Relaxed structures from a DFT study of atomic O adsorbed on Si-terminated tetragonal MoSi2(112)

They can include metastable forms and reference structures, such as a clean host or a free molecule. Learned potentials proposed many of the starting structures, and made any amorphous part.

A slab (Mo24OSi60), relaxed in rev-vdW-DF2 with the first 48 atoms held:
85
Lattice="12.8556 0 0 -3.222 9.6417 0 0 0 22.5" pbc="T T F"
Si 3.178 3.18 6
Si 9.606 3.18 6
Si -0.039 6.394 6
Si 6.389 6.394 6
Si 3.172 9.608 6
Si 9.6 9.608 6
Si 5.609 2.397 6.673
Si 12.036 2.397 6.673
Si 2.392 5.611 6.673
Si 8.82 5.611 6.673
Si -0.825 8.825 6.673
Si 5.603 8.825 6.673
Mo 1.581 1.583 7.321
Mo 8.009 1.583 7.321
Mo 4.793 4.797 7.321
Mo 11.22 4.797 7.321
Mo 1.576 8.011 7.321
Mo 8.004 8.011 7.321
Si 3.982 0.769 7.968
Si 10.41 0.769 7.968
Si 0.765 3.983 7.968
Si 7.193 3.983 7.968
Si 3.977 7.197 7.968
Si 10.404 7.197 7.968
Si 3.196 3.199 8.641
Si 9.624 3.199 8.641
Si -0.02 6.413 8.641
Si 6.407 6.413 8.641
Si 3.191 9.627 8.641
Si 9.619 9.627 8.641
Mo 5.597 2.385 9.289
Mo 12.024 2.385 9.289
Mo 2.38 5.599 9.289
Mo 8.808 5.599 9.289
Mo -0.836 8.813 9.289
Mo 5.591 8.813 9.289
Si 1.57 1.571 9.937
Si 7.997 1.571 9.937
Si 4.781 4.785 9.937
Si 11.209 4.785 9.937
Si 1.564 7.999 9.937
Si 7.992 7.999 9.937
Si 4 0.787 10.609
Si 10.428 0.787 10.609
Si 0.784 4.001 10.609
Si 7.212 4.001 10.609
Si 3.995 7.215 10.609
Si 10.423 7.215 10.609
Mo 3.185 3.185 11.258
Mo 9.61 3.183 11.269
Mo -0.036 6.398 11.264
Mo 6.416 6.412 11.313
Mo 3.181 9.62 11.273
Mo 9.618 9.618 11.256
Si 12.038 2.405 11.842
Si -0.825 8.832 11.848
Si 5.606 2.396 11.852
Si 2.374 5.615 11.852
Si 8.81 5.614 11.858
Si 5.598 8.818 11.866
Si 8.078 8.041 12.566
Si 1.595 1.559 12.736
Si 8.012 1.569 12.711
Si 4.769 4.748 12.655
Si 11.234 4.765 12.723
Si 1.576 7.988 12.74
Mo 4.019 0.808 13.173
Mo 10.446 0.8 13.166
Mo 0.804 4.016 13.175
Mo 7.234 4.037 13.195
Mo -2.404 7.231 13.166
Mo 4.006 7.23 13.152
Si 3.221 3.132 13.869
Si 9.652 3.098 13.875
Si 0.001 6.345 13.863
Si 9.607 9.529 13.869
Si 3.209 9.556 13.875
Si 6.221 6.205 13.99
Si -0.557 2.248 14.3
Si 5.882 2.258 14.327
Si 9.147 5.425 14.304
Si 2.665 5.478 14.326
Si -0.58 8.705 14.319
Si 5.866 8.712 14.357
O 6.634 7.396 15.146

A slab (Mo24OSi60), relaxed in rev-vdW-DF2 with the first 48 atoms held:
85
Lattice="12.8556 0 0 -3.222 9.6417 0 0 0 22.5" pbc="T T F"
Si 3.178 3.18 6
Si 9.606 3.18 6
Si -0.039 6.394 6
Si 6.389 6.394 6
Si 3.172 9.608 6
Si 9.6 9.608 6
Si 5.609 2.397 6.673
Si 12.036 2.397 6.673
Si 2.392 5.611 6.673
Si 8.82 5.611 6.673
Si -0.825 8.825 6.673
Si 5.603 8.825 6.673
Mo 1.581 1.583 7.321
Mo 8.009 1.583 7.321
Mo 4.793 4.797 7.321
Mo 11.22 4.797 7.321
Mo 1.576 8.011 7.321
Mo 8.004 8.011 7.321
Si 3.982 0.769 7.968
Si 10.41 0.769 7.968
Si 0.765 3.983 7.968
Si 7.193 3.983 7.968
Si 3.977 7.197 7.968
Si 10.404 7.197 7.968
Si 3.196 3.199 8.641
Si 9.624 3.199 8.641
Si -0.02 6.413 8.641
Si 6.407 6.413 8.641
Si 3.191 9.627 8.641
Si 9.619 9.627 8.641
Mo 5.597 2.385 9.289
Mo 12.024 2.385 9.289
Mo 2.38 5.599 9.289
Mo 8.808 5.599 9.289
Mo -0.836 8.813 9.289
Mo 5.591 8.813 9.289
Si 1.57 1.571 9.937
Si 7.997 1.571 9.937
Si 4.781 4.785 9.937
Si 11.209 4.785 9.937
Si 1.564 7.999 9.937
Si 7.992 7.999 9.937
Si 4 0.787 10.609
Si 10.428 0.787 10.609
Si 0.784 4.001 10.609
Si 7.212 4.001 10.609
Si 3.995 7.215 10.609
Si 10.423 7.215 10.609
Mo 3.191 3.191 11.277
Mo 9.611 3.188 11.263
Mo -0.028 6.401 11.261
Mo 6.396 6.406 11.272
Mo 3.185 9.626 11.278
Mo 9.614 9.619 11.268
Si -0.809 8.821 11.845
Si 5.597 2.407 11.871
Si 12.05 2.392 11.857
Si 2.392 5.62 11.867
Si 8.823 5.614 11.851
Si 5.608 8.828 11.851
Si 1.583 1.585 12.735
Si 8.039 1.586 12.654
Si 4.802 4.846 12.727
Si 11.209 4.796 12.73
Si 1.565 8.029 12.685
Si 8.011 8.017 12.73
Mo 4.023 0.779 13.154
Mo 10.451 0.816 13.176
Mo 0.792 4.011 13.17
Mo 7.223 4.021 13.176
Mo -2.407 7.224 13.166
Mo 4.004 7.274 13.162
Si 12.818 0.009 13.863
Si 9.579 3.202 13.861
Si 3.152 3.461 13.86
Si -0.037 6.423 13.853
Si 6.403 6.426 13.872
Si 3.18 9.622 13.884
Si 8.845 5.685 14.336
Si -0.884 8.936 14.334
Si 5.655 8.877 14.335
Si 5.847 2.312 14.38
Si 11.958 2.577 14.355
Si 2.318 5.831 14.39
O 4.119 2.363 14.791

A slab (Mo24OSi60), relaxed in rev-vdW-DF2 with the first 48 atoms held:
85
Lattice="12.8556 0 0 -3.222 9.6417 0 0 0 22.5" pbc="T T F"
Si 3.178 3.18 6
Si 9.606 3.18 6
Si -0.039 6.394 6
Si 6.389 6.394 6
Si 3.172 9.608 6
Si 9.6 9.608 6
Si 5.609 2.397 6.673
Si 12.036 2.397 6.673
Si 2.392 5.611 6.673
Si 8.82 5.611 6.673
Si -0.825 8.825 6.673
Si 5.603 8.825 6.673
Mo 1.581 1.583 7.321
Mo 8.009 1.583 7.321
Mo 4.793 4.797 7.321
Mo 11.22 4.797 7.321
Mo 1.576 8.011 7.321
Mo 8.004 8.011 7.321
Si 3.982 0.769 7.968
Si 10.41 0.769 7.968
Si 0.765 3.983 7.968
Si 7.193 3.983 7.968
Si 3.977 7.197 7.968
Si 10.404 7.197 7.968
Si 3.196 3.199 8.641
Si 9.624 3.199 8.641
Si -0.02 6.413 8.641
Si 6.407 6.413 8.641
Si 3.191 9.627 8.641
Si 9.619 9.627 8.641
Mo 5.597 2.385 9.289
Mo 12.024 2.385 9.289
Mo 2.38 5.599 9.289
Mo 8.808 5.599 9.289
Mo -0.836 8.813 9.289
Mo 5.591 8.813 9.289
Si 1.57 1.571 9.937
Si 7.997 1.571 9.937
Si 4.781 4.785 9.937
Si 11.209 4.785 9.937
Si 1.564 7.999 9.937
Si 7.992 7.999 9.937
Si 4 0.787 10.609
Si 10.428 0.787 10.609
Si 0.784 4.001 10.609
Si 7.212 4.001 10.609
Si 3.995 7.215 10.609
Si 10.423 7.215 10.609
Mo 3.183 3.183 11.269
Mo 9.613 3.185 11.258
Mo -0.011 6.412 11.314
Mo 6.391 6.398 11.263
Mo 3.19 9.619 11.256
Mo 9.609 9.62 11.273
Si 5.61 2.406 11.843
Si 5.603 8.832 11.848
Si 12.033 2.396 11.852
Si 2.382 5.614 11.858
Si 8.802 5.615 11.852
Si -0.83 8.818 11.867
Si 1.65 8.043 12.566
Si 1.585 1.569 12.708
Si 8.021 1.558 12.736
Si 11.198 4.748 12.656
Si 4.806 4.766 12.721
Si 8.004 7.988 12.738
Mo 4.019 0.801 13.167
Mo 10.447 0.808 13.174
Mo 0.807 4.038 13.196
Mo 7.231 4.017 13.175
Mo 4.024 7.232 13.166
Mo 10.434 7.23 13.153
Si 3.224 3.099 13.876
Si 9.648 3.13 13.869
Si 6.428 6.345 13.864
Si 3.18 9.53 13.868
Si 9.636 9.554 13.876
Si -0.206 6.206 13.988
Si 5.874 2.247 14.302
Si -0.539 2.256 14.327
Si 2.722 5.426 14.303
Si 9.099 5.473 14.325
Si 5.852 8.703 14.32
Si -0.559 8.713 14.359
O 0.207 7.395 15.147
